Relaxed structures from a DFT study of HCl adsorbed on chlorinated α-Al2O3(0001), with 5.1 terminal Cl and 5.1 bridging OH per nm²

They can include metastable forms and reference structures, such as a clean host or a free molecule. Learned potentials proposed many of the starting structures, and made any amorphous part.

A slab (Al56Cl15H15O84), relaxed in r2SCAN+rVV10 with the first 49 atoms held:
170
Lattice="12.5758 0 0 -6.2879 10.891 0 0 0 29" pbc="T T F"
Cl 7.958 1.451 5
Cl 3.473 2.996 5
Cl -1.035 4.543 5
Cl 7.07 6.114 5
Cl 2.557 7.667 5
Cl -1.926 9.218 5
Cl 6.163 10.778 5.001
H 1.761 1.189 6.833
H 9.84 2.751 6.829
H 5.354 4.301 6.833
H 0.86 5.86 6.831
H -3.632 7.416 6.831
H 4.453 8.972 6.831
H -0.038 10.528 6.832
Al 7.937 1.525 7.087
Al 3.446 3.079 7.087
Al -1.046 4.635 7.087
Al 7.04 6.192 7.087
Al 2.547 7.748 7.087
Al -1.944 9.303 7.087
Al 6.141 10.86 7.087
O 1.212 1.088 7.631
O 9.296 2.645 7.631
O 4.805 4.2 7.631
O 0.312 5.756 7.629
O -4.177 7.312 7.631
O 3.905 8.868 7.629
O -0.585 10.424 7.63
O 10.987 0.624 7.8
O 3.785 1.535 7.829
O 6.496 2.179 7.801
O -0.706 3.09 7.828
O 2.005 3.735 7.8
O 7.378 4.646 7.828
O -2.487 5.291 7.801
O 2.886 6.202 7.827
O 5.598 6.847 7.8
O -1.605 7.758 7.828
O 1.106 8.403 7.801
O 6.479 9.314 7.828
O -3.385 9.959 7.801
O 1.988 10.87 7.827
Al 5.338 1.126 8.641
Al 0.847 2.682 8.64
Al 8.931 4.238 8.641
Al 4.44 5.794 8.639
Al -0.051 7.349 8.64
Al -4.543 8.906 8.641
Al 3.542 10.462 8.64
Al 2.733 0.521 8.985
Al 10.819 2.078 8.987
Al 6.327 3.632 8.985
Al 1.836 5.188 8.986
Al -2.654 6.743 8.988
Al 5.43 8.299 8.986
Al 0.938 9.855 8.985
O 4.305 0.078 9.877
O 6.745 0.544 9.905
O 9.609 0.966 9.921
O -0.186 1.637 9.882
O 2.252 2.102 9.911
O 5.117 2.52 9.92
O 7.902 3.192 9.877
O 10.343 3.663 9.921
O 0.625 4.075 9.927
O 3.411 4.745 9.876
O 5.851 5.212 9.913
O 8.715 5.632 9.929
O -1.084 6.301 9.884
O 1.354 6.768 9.911
O 4.222 7.188 9.918
O 7.005 7.855 9.882
O -3.136 8.324 9.913
O -0.273 8.742 9.923
O 2.512 9.413 9.877
O 4.95 9.883 9.911
O -4.763 10.3 9.921
Al 12.563 0.004 10.735
Al 8.068 1.56 10.726
Al 3.578 3.114 10.734
Al 7.174 6.224 10.741
Al 2.682 7.781 10.732
Al -1.811 9.339 10.734
Al -0.908 4.675 10.752
Al 5.404 1.027 11.24
Al 0.91 2.588 11.246
Al 9.006 4.144 11.248
Al 4.513 5.696 11.241
Al 0.014 7.257 11.248
Al -4.473 8.804 11.246
Al 3.612 10.364 11.243
O 2.975 6.292 12.045
O 8.358 0.062 12.054
O 11.223 0.491 12.069
O 1.084 0.958 12.1
O 3.865 1.625 12.054
O 6.731 2.038 12.05
O 9.178 2.513 12.101
O -0.626 3.186 12.077
O 2.241 3.6 12.066
O 4.682 4.065 12.1
O 7.469 4.74 12.062
O -2.253 5.16 12.104
O 0.184 5.623 12.104
O 5.839 6.709 12.067
O 8.278 7.175 12.12
O -1.531 7.844 12.061
O 1.345 8.269 12.067
O 3.787 8.732 12.095
O 6.564 9.403 12.054
O -3.153 9.823 12.067
O -0.714 10.29 12.094
Al 2.656 0.516 12.996
Al 10.743 2.072 13.012
Al 6.255 3.618 12.992
Al 1.764 5.179 12.986
Al -2.729 6.743 13.03
Al 5.357 8.291 12.995
Al 0.858 9.845 13.009
Al 8.135 1.453 13.315
Al 3.649 3.019 13.335
Al 7.243 6.129 13.345
Al 2.762 7.69 13.327
Al -1.756 9.247 13.327
Al 6.338 10.8 13.331
Al -0.84 4.594 13.367
O 9.682 1.054 14.148
O 1.605 6.622 14.147
O 4.31 7.268 14.148
O -0.211 8.836 14.129
O -4.685 10.391 14.147
O 6.979 0.414 14.176
O 2.489 1.969 14.181
O 5.199 2.6 14.151
O -1.998 3.537 14.224
O 0.717 4.161 14.158
O 6.086 5.075 14.181
O 8.794 5.719 14.205
O -2.907 8.201 14.198
O 5.181 9.746 14.172
O 7.746 3.051 14.278
O -2.117 10.839 14.342
O -0.317 1.496 14.361
O 3.289 4.608 14.356
O -1.157 6.195 14.423
O 6.872 7.722 14.355
O 2.392 9.262 14.375
Al 5.536 1.056 14.894
Al 1.046 2.616 14.896
Al 9.096 4.143 14.884
Al 4.645 5.728 14.896
Al 0.216 7.336 14.895
Al -4.357 8.854 14.901
Al 3.739 10.4 14.893
H 7.224 2.943 15.094
H 2.732 4.505 15.146
H -2.661 10.74 15.143
H 11.735 1.36 15.172
H -1.687 6.11 15.247
H 6.318 7.626 15.15
H 1.912 9.058 15.214
Cl 0.847 7.881 16.845
Cl 5.471 1.103 16.982
Cl 1.025 2.71 16.986
Cl 8.679 3.822 16.953
Cl 4.656 5.821 16.984
Cl -4.475 8.985 16.984
Cl 3.85 10.572 16.974
H -2.888 5.568 17.534
Cl -1.922 6.442 17.46

A slab (Al56Cl15H15O84), relaxed in r2SCAN+rVV10 with the first 49 atoms held:
170
Lattice="12.5758 0 0 -6.2879 10.891 0 0 0 29" pbc="T T F"
Cl 7.958 1.451 5
Cl 3.473 2.996 5
Cl -1.035 4.543 5
Cl 7.07 6.114 5
Cl 2.557 7.667 5
Cl -1.926 9.218 5
Cl 6.163 10.778 5.001
H 1.761 1.189 6.833
H 9.84 2.751 6.829
H 5.354 4.301 6.833
H 0.86 5.86 6.831
H -3.632 7.416 6.831
H 4.453 8.972 6.831
H -0.038 10.528 6.832
Al 7.937 1.525 7.087
Al 3.446 3.079 7.087
Al -1.046 4.635 7.087
Al 7.04 6.192 7.087
Al 2.547 7.748 7.087
Al -1.944 9.303 7.087
Al 6.141 10.86 7.087
O 1.212 1.088 7.631
O 9.296 2.645 7.631
O 4.805 4.2 7.631
O 0.312 5.756 7.629
O -4.177 7.312 7.631
O 3.905 8.868 7.629
O -0.585 10.424 7.63
O 10.987 0.624 7.8
O 3.785 1.535 7.829
O 6.496 2.179 7.801
O -0.706 3.09 7.828
O 2.005 3.735 7.8
O 7.378 4.646 7.828
O -2.487 5.291 7.801
O 2.886 6.202 7.827
O 5.598 6.847 7.8
O -1.605 7.758 7.828
O 1.106 8.403 7.801
O 6.479 9.314 7.828
O -3.385 9.959 7.801
O 1.988 10.87 7.827
Al 5.338 1.126 8.641
Al 0.847 2.682 8.64
Al 8.931 4.238 8.641
Al 4.44 5.794 8.639
Al -0.051 7.349 8.64
Al -4.543 8.906 8.641
Al 3.542 10.462 8.64
Al 2.735 0.52 8.987
Al 10.819 2.077 8.986
Al 6.328 3.632 8.986
Al 1.837 5.188 8.986
Al -2.655 6.744 8.986
Al 5.429 8.3 8.986
Al 0.938 9.855 8.986
O 4.308 0.078 9.88
O 6.746 0.546 9.912
O 9.61 0.964 9.923
O -0.184 1.634 9.879
O 2.255 2.102 9.912
O 5.119 2.52 9.924
O 7.901 3.19 9.88
O 10.339 3.658 9.912
O 0.627 4.076 9.923
O 3.41 4.746 9.879
O 5.848 5.214 9.912
O 8.711 5.632 9.924
O -1.082 6.302 9.879
O 1.357 6.769 9.912
O 4.22 7.188 9.922
O 7.002 7.858 9.88
O -3.135 8.326 9.913
O -0.271 8.743 9.923
O 2.511 9.414 9.879
O 4.95 9.881 9.912
O -4.763 10.3 9.924
Al 12.562 0.004 10.737
Al 8.071 1.559 10.736
Al 3.58 3.115 10.736
Al -0.912 4.671 10.736
Al 7.173 6.227 10.737
Al 2.681 7.783 10.736
Al -1.81 9.338 10.737
Al 5.408 1.03 11.245
Al 0.916 2.586 11.245
Al 9.001 4.141 11.245
Al 4.51 5.697 11.244
Al 0.018 7.254 11.244
Al -4.473 8.809 11.245
Al 3.611 10.365 11.245
O 8.36 0.068 12.058
O 11.225 0.488 12.07
O 1.087 0.955 12.103
O 3.868 1.624 12.057
O 6.733 2.043 12.069
O 9.172 2.51 12.102
O -0.623 3.18 12.058
O 2.242 3.6 12.069
O 4.681 4.068 12.104
O 7.461 4.735 12.06
O -2.25 5.156 12.069
O 0.189 5.623 12.102
O 2.971 6.291 12.058
O 5.834 6.711 12.07
O 8.273 7.178 12.102
O -1.521 7.848 12.058
O 1.343 8.267 12.069
O 3.783 8.734 12.103
O 6.563 9.404 12.058
O -3.148 9.823 12.07
O -0.709 10.29 12.103
Al 2.66 0.513 13.001
Al 10.744 2.069 13.001
Al 6.254 3.623 13.003
Al 1.76 5.181 12.999
Al -2.73 6.736 13.001
Al 5.355 8.293 13
Al 0.863 9.848 13.001
Al 8.141 1.463 13.336
Al 3.649 3.018 13.335
Al -0.843 4.575 13.336
Al 7.242 6.131 13.336
Al 2.749 7.688 13.335
Al -1.74 9.243 13.337
Al -6.232 10.799 13.337
O 6.983 0.412 14.181
O 9.693 1.05 14.154
O 2.491 1.968 14.18
O 5.2 2.606 14.152
O -2 3.524 14.182
O 0.71 4.162 14.152
O 6.086 5.08 14.187
O 8.794 5.718 14.153
O 1.594 6.635 14.181
O 4.302 7.274 14.156
O -2.898 8.192 14.182
O -0.188 8.828 14.154
O 5.186 9.747 14.181
O -4.679 10.385 14.155
O -0.308 1.499 14.361
O 7.775 3.053 14.356
O 3.284 4.609 14.362
O -1.207 6.166 14.359
O 6.876 7.723 14.354
O 2.385 9.278 14.357
O -2.105 10.835 14.359
Al 5.543 1.065 14.9
Al 1.051 2.62 14.899
Al 9.134 4.176 14.899
Al 4.641 5.73 14.891
Al 0.153 7.287 14.899
Al -4.34 8.842 14.899
Al 3.745 10.398 14.899
H 11.723 1.389 15.16
H 7.243 2.935 15.163
H 2.734 4.499 15.158
H -1.75 6.056 15.159
H 6.333 7.619 15.155
H 1.843 9.169 15.158
H -2.649 10.727 15.159
Cl 5.547 1.177 16.983
Cl 1.063 2.721 16.984
Cl 9.11 4.263 16.983
Cl 4.622 5.839 16.987
Cl 0.154 7.374 16.985
Cl -4.359 8.917 16.985
Cl 3.741 10.481 16.985
H 5.935 4.374 18.631
Cl 6.453 3.808 19.659

A slab (Al56Cl15H15O84), relaxed in r2SCAN+rVV10 with the first 49 atoms held:
170
Lattice="12.5758 0 0 -6.2879 10.891 0 0 0 29" pbc="T T F"
Cl 7.958 1.451 5
Cl 3.473 2.996 5
Cl -1.035 4.543 5
Cl 7.07 6.114 5
Cl 2.557 7.667 5
Cl -1.926 9.218 5
Cl 6.163 10.778 5.001
H 1.761 1.189 6.833
H 9.84 2.751 6.829
H 5.354 4.301 6.833
H 0.86 5.86 6.831
H -3.632 7.416 6.831
H 4.453 8.972 6.831
H -0.038 10.528 6.832
Al 7.937 1.525 7.087
Al 3.446 3.079 7.087
Al -1.046 4.635 7.087
Al 7.04 6.192 7.087
Al 2.547 7.748 7.087
Al -1.944 9.303 7.087
Al 6.141 10.86 7.087
O 1.212 1.088 7.631
O 9.296 2.645 7.631
O 4.805 4.2 7.631
O 0.312 5.756 7.629
O -4.177 7.312 7.631
O 3.905 8.868 7.629
O -0.585 10.424 7.63
O 10.987 0.624 7.8
O 3.785 1.535 7.829
O 6.496 2.179 7.801
O -0.706 3.09 7.828
O 2.005 3.735 7.8
O 7.378 4.646 7.828
O -2.487 5.291 7.801
O 2.886 6.202 7.827
O 5.598 6.847 7.8
O -1.605 7.758 7.828
O 1.106 8.403 7.801
O 6.479 9.314 7.828
O -3.385 9.959 7.801
O 1.988 10.87 7.827
Al 5.338 1.126 8.641
Al 0.847 2.682 8.64
Al 8.931 4.238 8.641
Al 4.44 5.794 8.639
Al -0.051 7.349 8.64
Al -4.543 8.906 8.641
Al 3.542 10.462 8.64
Al 2.735 0.52 8.987
Al 10.819 2.077 8.986
Al 6.328 3.632 8.987
Al 1.837 5.188 8.986
Al -2.655 6.744 8.986
Al 5.429 8.3 8.986
Al 0.938 9.856 8.986
O 4.308 0.078 9.88
O 6.746 0.546 9.912
O 9.61 0.964 9.923
O -0.184 1.634 9.879
O 2.255 2.102 9.912
O 5.119 2.52 9.924
O 7.901 3.19 9.88
O 10.339 3.658 9.913
O 0.627 4.076 9.923
O 3.41 4.746 9.879
O 5.848 5.214 9.912
O 8.711 5.632 9.924
O -1.082 6.302 9.879
O 1.357 6.769 9.912
O 4.22 7.188 9.922
O 7.002 7.858 9.88
O -3.135 8.326 9.913
O -0.271 8.743 9.923
O 2.511 9.414 9.879
O 4.95 9.881 9.912
O -4.763 10.3 9.923
Al 12.562 0.004 10.737
Al 8.071 1.559 10.737
Al 3.58 3.115 10.736
Al -0.912 4.671 10.736
Al 7.173 6.227 10.737
Al 2.681 7.783 10.735
Al -1.81 9.338 10.737
Al 5.408 1.029 11.245
Al 0.916 2.586 11.245
Al 9.001 4.141 11.245
Al 4.51 5.697 11.244
Al 0.017 7.254 11.244
Al -4.473 8.809 11.245
Al 3.611 10.365 11.245
O 8.36 0.068 12.058
O 11.224 0.488 12.069
O 1.087 0.955 12.103
O 3.869 1.624 12.058
O 6.733 2.043 12.069
O 9.172 2.51 12.103
O -0.623 3.18 12.058
O 2.242 3.6 12.069
O 4.681 4.067 12.104
O 7.461 4.735 12.059
O -2.25 5.156 12.07
O 0.188 5.622 12.102
O 2.971 6.291 12.058
O 5.833 6.711 12.07
O 8.273 7.178 12.103
O -1.522 7.847 12.058
O 1.343 8.267 12.068
O 3.782 8.733 12.102
O 6.564 9.404 12.057
O -3.148 9.823 12.069
O -0.709 10.29 12.103
Al 2.66 0.512 13.001
Al 10.744 2.069 13.002
Al 6.253 3.623 13.002
Al 1.76 5.181 12.998
Al -2.73 6.736 13.002
Al 5.355 8.293 13.001
Al 0.863 9.848 13.002
Al 8.141 1.463 13.337
Al 3.649 3.018 13.336
Al -0.843 4.575 13.336
Al 7.242 6.131 13.336
Al 2.749 7.688 13.334
Al -1.741 9.243 13.337
Al -6.232 10.799 13.336
O 6.983 0.412 14.181
O 9.693 1.05 14.155
O 2.491 1.968 14.181
O 5.2 2.606 14.154
O -2 3.524 14.182
O 0.71 4.162 14.152
O 6.085 5.08 14.184
O 8.794 5.718 14.154
O 1.594 6.634 14.179
O 4.3 7.275 14.158
O -2.898 8.192 14.182
O -0.189 8.828 14.153
O 5.186 9.747 14.18
O -4.68 10.385 14.155
O -0.309 1.499 14.36
O 7.774 3.055 14.357
O 3.283 4.609 14.362
O -1.208 6.167 14.358
O 6.875 7.723 14.354
O 2.383 9.279 14.354
O -2.106 10.834 14.358
Al 5.542 1.064 14.9
Al 1.05 2.62 14.899
Al 9.134 4.175 14.899
Al 4.64 5.731 14.891
Al 0.153 7.287 14.899
Al -4.341 8.842 14.899
Al 3.745 10.397 14.899
H 11.723 1.388 15.16
H 7.235 2.942 15.16
H 2.734 4.498 15.159
H -1.749 6.056 15.16
H 6.335 7.616 15.156
H 1.842 9.171 15.157
H -2.649 10.726 15.158
Cl 5.536 1.154 16.985
Cl 1.058 2.72 16.984
Cl 9.124 4.26 16.985
Cl 4.654 5.81 16.988
Cl 0.171 7.372 16.983
Cl -4.362 8.917 16.985
Cl 3.739 10.456 16.984
H 3.324 7.343 18.618
Cl 2.837 7.903 19.664

A slab (Al56Cl15H15O84), relaxed in r2SCAN+rVV10 with the first 49 atoms held:
170
Lattice="12.5758 0 0 -6.2879 10.891 0 0 0 29" pbc="T T F"
Cl 7.958 1.451 5
Cl 3.473 2.996 5
Cl -1.035 4.543 5
Cl 7.07 6.114 5
Cl 2.557 7.667 5
Cl -1.926 9.218 5
Cl 6.163 10.778 5.001
H 1.761 1.189 6.833
H 9.84 2.751 6.829
H 5.354 4.301 6.833
H 0.86 5.86 6.831
H -3.632 7.416 6.831
H 4.453 8.972 6.831
H -0.038 10.528 6.832
Al 7.937 1.525 7.087
Al 3.446 3.079 7.087
Al -1.046 4.635 7.087
Al 7.04 6.192 7.087
Al 2.547 7.748 7.087
Al -1.944 9.303 7.087
Al 6.141 10.86 7.087
O 1.212 1.088 7.631
O 9.296 2.645 7.631
O 4.805 4.2 7.631
O 0.312 5.756 7.629
O -4.177 7.312 7.631
O 3.905 8.868 7.629
O -0.585 10.424 7.63
O 10.987 0.624 7.8
O 3.785 1.535 7.829
O 6.496 2.179 7.801
O -0.706 3.09 7.828
O 2.005 3.735 7.8
O 7.378 4.646 7.828
O -2.487 5.291 7.801
O 2.886 6.202 7.827
O 5.598 6.847 7.8
O -1.605 7.758 7.828
O 1.106 8.403 7.801
O 6.479 9.314 7.828
O -3.385 9.959 7.801
O 1.988 10.87 7.827
Al 5.338 1.126 8.641
Al 0.847 2.682 8.64
Al 8.931 4.238 8.641
Al 4.44 5.794 8.639
Al -0.051 7.349 8.64
Al -4.543 8.906 8.641
Al 3.542 10.462 8.64
Al 2.736 0.523 8.989
Al 10.819 2.078 8.983
Al 6.326 3.631 8.989
Al 1.837 5.186 8.988
Al -2.655 6.746 8.987
Al 5.429 8.298 8.981
Al 0.934 9.855 8.983
O 4.307 0.081 9.881
O 6.744 0.545 9.912
O 9.606 0.971 9.92
O -0.189 1.641 9.881
O 2.255 2.107 9.912
O 5.119 2.518 9.925
O 7.907 3.188 9.886
O 10.343 3.661 9.924
O 0.623 4.074 9.931
O 3.407 4.747 9.877
O 5.849 5.215 9.908
O 8.719 5.63 9.93
O -1.088 6.3 9.891
O 1.351 6.768 9.909
O 4.218 7.186 9.919
O 7.004 7.857 9.874
O -3.132 8.327 9.914
O -0.274 8.744 9.921
O 2.508 9.414 9.876
O 4.948 9.877 9.896
O -4.761 10.295 9.915
Al 8.065 1.552 10.733
Al 3.577 3.12 10.746
Al -0.907 4.673 10.741
Al 7.172 6.229 10.726
Al 2.679 7.776 10.734
Al -1.809 9.343 10.74
Al 6.278 10.89 10.719
Al 5.402 1.038 11.249
Al 4.5 5.701 11.244
Al -4.468 8.815 11.245
Al 3.602 10.349 11.224
Al 0.919 2.587 11.261
Al 9.003 4.142 11.251
Al 0.021 7.255 11.25
O 11.22 0.457 12.022
O 8.371 0.087 12.053
O 1.093 0.934 12.06
O 3.863 1.631 12.067
O 6.748 2.055 12.064
O -0.646 3.188 12.092
O 2.23 3.605 12.081
O 4.678 4.063 12.078
O 7.466 4.739 12.054
O -2.252 5.134 12.127
O 0.197 5.622 12.114
O 2.96 6.296 12.055
O 5.834 6.718 12.06
O 8.277 7.183 12.096
O -1.52 7.853 12.061
O 1.338 8.277 12.061
O 3.78 8.736 12.085
O 6.565 9.396 12.055
O -3.146 9.832 12.073
O -0.707 10.299 12.104
O 9.209 2.538 12.152
Al 10.794 1.977 12.947
Al 2.644 0.536 13.012
Al 6.232 3.632 12.98
Al -2.731 6.759 13.006
Al 5.345 8.306 13.004
Al 0.868 9.86 13.004
Al 1.782 5.175 13.07
Al 8.156 1.479 13.341
Al -0.821 4.614 13.335
Al 7.22 6.155 13.311
Al 2.741 7.698 13.321
Al -1.744 9.262 13.341
Al -6.211 10.8 13.32
Al 3.626 3.028 13.354
O 5.196 2.608 14.143
O 4.29 7.291 14.125
O 6.989 0.43 14.17
O 9.717 1.078 14.164
O -0.291 1.524 14.188
O 2.437 1.978 14.183
O 0.673 4.178 14.201
O 6.09 5.079 14.156
O 8.77 5.757 14.154
O 1.587 6.665 14.192
O -2.903 8.204 14.182
O -0.192 8.849 14.16
O 5.188 9.772 14.177
O -4.679 10.383 14.154
O 3.309 4.64 14.319
O -1.22 6.197 14.344
O 2.382 9.306 14.309
O 7.763 3.051 14.386
O -2.017 3.609 14.396
O 6.866 7.722 14.37
O -2.106 10.847 14.375
Al 5.545 1.073 14.898
Al 4.65 5.755 14.873
Al 0.147 7.31 14.91
Al -4.35 8.844 14.902
Al 3.748 10.411 14.907
Al 8.96 4.273 14.985
H -0.731 1.384 15.057
Al 1.112 2.725 15.124
H 1.869 9.201 15.13
H 7.187 2.899 15.158
H -1.56 3.257 15.232
H 2.92 4.338 15.233
H -1.751 6.101 15.152
H 6.348 7.556 15.185
H -2.654 10.728 15.17
Cl -0.535 2.506 16.715
Cl 2.45 3.48 16.749
Cl 4.995 6.107 16.912
Cl 5.668 1.199 16.978
Cl 0.03 7.331 16.994
Cl -4.303 8.966 16.987
Cl 3.521 10.312 16.98
Cl 8.925 4.349 17.055
